Relaxed point defects in SbTaO5 (Cc)

Each is one defect in a periodic cell, named by the atoms that it adds and removes. Nearby atoms may have rearranged, and its site needn't be the most stable one. Unless it was free, the lattice is the bulk crystal's, which may come from another functional.

One O vacancy (O59Sb12Ta12), relaxed in r2SCAN:
83
Lattice="5.1467 -7.2143 5.3304 5.1467 7.2143 5.3304 7.6719 0 21.2447" pbc="T T T"
O 1.784 0.333 3.344
Ta 3.768 1.183 3.92
O 2.699 -2.093 4.624
O 3.678 0.303 5.535
Ta 3.075 -1.24 6.562
O 4.854 2.879 6.629
O 4.823 -1.95 6.655
O 5.867 5.166 7.746
O 5.836 0.355 7.756
O 5.793 -4.552 7.885
O 6.942 -2.01 8.625
O 6.928 2.748 8.64
Sb 6.068 -3.524 9.451
Sb 5.975 1.156 9.489
O 7.736 -4.493 10.029
O 7.817 0.36 9.983
O 5.242 -0.414 10.405
O 8.761 -2.117 10.81
O 8.81 2.696 10.867
O 6.244 -2.839 11.314
O 6.28 2.01 11.305
Ta 8.285 -3.651 11.935
Ta 8.265 1.16 11.884
O 9.974 0.447 11.988
Sb 5.325 -1.174 12.161
O 7.16 -0.387 12.637
O 7.177 4.384 12.641
O 7.254 -5.134 12.703
O 8.197 -2.673 13.497
O 8.149 2.044 13.514
O 8.145 6.851 13.515
Ta 7.599 3.584 14.542
O 9.307 -5.336 14.644
Ta 7.627 -1.164 14.558
O 9.354 -0.471 14.678
O 9.351 4.229 14.706
Sb 11.15 -1.309 14.831
O 6.48 0.354 15.269
O 10.344 -2.848 15.708
O 7.489 -2.117 16.136
O 7.526 2.67 16.14
O 11.507 -0.524 16.61
Ta 6.905 1.144 17.194
O 8.666 -4.351 17.285
O 8.562 0.395 17.308
Sb 10.395 1.315 17.342
O 8.671 5.277 17.28
Sb 10.481 -3.598 17.46
O 9.704 -2.069 18.368
O 9.653 2.775 18.447
O 10.765 0.374 19.208
O 10.781 -4.461 19.278
O 10.791 5.166 19.282
Ta 12.724 1.205 19.837
O 8.029 -0.478 19.924
Sb 9.846 -1.221 20.078
Sb 9.808 3.575 20.148
O 11.671 -2.06 20.603
O 11.632 2.756 20.646
O 9.068 -2.753 21.015
O 9.012 2.061 21.097
O 12.621 0.297 21.472
O 10.125 -0.374 21.913
O 10.1 4.457 21.94
Ta 12.107 -1.236 22.502
Ta 12.105 3.562 22.516
Sb 9.165 1.188 22.781
O 11.012 -2.797 23.246
O 10.964 2.042 23.289
O 14.832 0.368 23.699
O 11.976 -5.155 24.131
O 11.978 -0.329 24.121
O 11.975 4.498 24.112
Ta 11.46 -3.613 25.165
O 13.139 1.929 25.226
O 13.149 -2.872 25.274
Sb 14.95 1.174 25.428
O 14.163 -0.359 26.322
O 15.249 2.037 27.232
Sb 14.273 -1.151 28.05
Sb 14.33 3.643 28.074
O 16.099 -0.387 28.584
Ta 16.614 -1.171 30.483
